Relaxed structures: Nb(110) on Ti-ended Ti2AlC(0001) (211 MAX structure)

The metal film is strained to fit the substrate, and the learned potential PET-MAD placed it. DFT then relaxed the substrate's upper half and the film's two nearest planes, with the rest of the film rigid.

The substrate's slab alone (20 Al, 20 C and 40 Ti atoms), relaxed in r2SCAN+rVV10:
80
Lattice="-4.5741 2.6409 0 -7.6235 -13.2043 0 0 0 32.1731" pbc="T T F"
Al -7.624 -11.444 5.5
Al -9.149 -8.803 5.5
Al -6.099 -8.803 5.5
Al -7.624 -6.162 5.5
Al -4.574 -6.162 5.5
Al -6.099 -3.521 5.5
Al -3.05 -3.521 5.5
Al -4.574 -0.88 5.5
Al -1.525 -0.88 5.5
Al -3.05 1.76 5.5
Ti -10.674 -9.683 7.73
Ti -7.624 -9.683 7.73
Ti -9.149 -7.042 7.73
Ti -6.099 -7.043 7.73
Ti -7.624 -4.402 7.73
Ti -4.575 -4.402 7.73
Ti -6.099 -1.761 7.73
Ti -3.05 -1.761 7.73
Ti -4.575 0.88 7.73
Ti -1.525 0.88 7.73
C -9.149 -10.564 8.892
C -6.099 -10.564 8.892
C -7.624 -7.923 8.892
C -4.574 -7.923 8.892
C -6.099 -5.282 8.892
C -3.05 -5.282 8.892
C -4.574 -2.641 8.892
C -1.525 -2.641 8.892
C -3.05 0 8.892
C 0 0 8.892
Ti -7.623 -11.444 10.03
Ti -9.148 -8.803 10.03
Ti -6.099 -8.803 10.03
Ti -7.623 -6.162 10.03
Ti -4.574 -6.162 10.03
Ti -6.099 -3.521 10.03
Ti -3.049 -3.521 10.03
Ti -4.574 -0.88 10.03
Ti -1.525 -0.88 10.03
Ti -3.049 1.76 10.03
Al -10.673 -9.683 12.305
Al -7.623 -9.683 12.305
Al -9.148 -7.042 12.305
Al -6.099 -7.042 12.305
Al -7.623 -4.401 12.305
Al -4.574 -4.401 12.305
Al -6.099 -1.761 12.305
Al -3.049 -1.761 12.305
Al -4.574 0.88 12.305
Al -1.525 0.88 12.305
Ti -7.624 -11.443 14.572
Ti -9.149 -8.802 14.572
Ti -6.099 -8.802 14.572
Ti -7.624 -6.161 14.572
Ti -4.575 -6.161 14.572
Ti -6.099 -3.52 14.572
Ti -3.05 -3.52 14.572
Ti -4.575 -0.88 14.572
Ti -1.525 -0.88 14.572
Ti -3.05 1.761 14.572
C -9.149 -10.563 15.747
C -6.099 -10.563 15.747
C -7.624 -7.922 15.747
C -4.575 -7.922 15.747
C -6.099 -5.281 15.747
C -3.05 -5.281 15.747
C -4.575 -2.641 15.747
C -1.525 -2.641 15.747
C -3.05 0 15.747
C -0.001 0 15.747
Ti -10.674 -9.683 16.864
Ti -7.624 -9.683 16.864
Ti -9.149 -7.042 16.864
Ti -6.099 -7.042 16.864
Ti -7.624 -4.401 16.864
Ti -4.575 -4.401 16.864
Ti -6.099 -1.761 16.864
Ti -3.05 -1.761 16.864
Ti -4.575 0.88 16.864
Ti -1.525 0.88 16.864

The strained film alone (44 Nb atoms), relaxed in r2SCAN+rVV10:
44
Lattice="-4.5741 2.6409 0 -7.6235 -13.2043 0 0 0 32.1731" pbc="T T F"
Nb -7.653 -12.278 19.087
Nb -9.455 -9.637 19.087
Nb -6.683 -9.637 19.087
Nb -8.485 -6.996 19.087
Nb -5.713 -6.996 19.087
Nb -7.515 -4.355 19.087
Nb -4.742 -4.355 19.087
Nb -6.544 -1.714 19.087
Nb -3.772 -1.714 19.087
Nb -1 -1.714 19.087
Nb -2.802 0.927 19.087
Nb -11.329 -10.957 21.422
Nb -8.556 -10.957 21.422
Nb -10.358 -8.316 21.422
Nb -7.586 -8.316 21.422
Nb -4.814 -8.316 21.422
Nb -6.616 -5.675 21.422
Nb -3.844 -5.675 21.422
Nb -5.646 -3.034 21.422
Nb -2.873 -3.034 21.422
Nb -4.675 -0.394 21.422
Nb -1.903 -0.394 21.422
Nb -7.657 -12.276 23.822
Nb -9.459 -9.635 23.822
Nb -6.686 -9.635 23.822
Nb -8.488 -6.995 23.822
Nb -5.716 -6.995 23.822
Nb -7.518 -4.354 23.822
Nb -4.746 -4.354 23.822
Nb -6.548 -1.713 23.822
Nb -3.776 -1.713 23.822
Nb -1.003 -1.713 23.822
Nb -2.805 0.928 23.822
Nb -11.33 -10.956 26.152
Nb -8.558 -10.956 26.152
Nb -10.36 -8.315 26.152
Nb -7.587 -8.315 26.152
Nb -4.815 -8.315 26.152
Nb -6.617 -5.674 26.152
Nb -3.845 -5.674 26.152
Nb -5.647 -3.033 26.152
Nb -2.875 -3.033 26.152
Nb -4.677 -0.392 26.152
Nb -1.904 -0.393 26.152
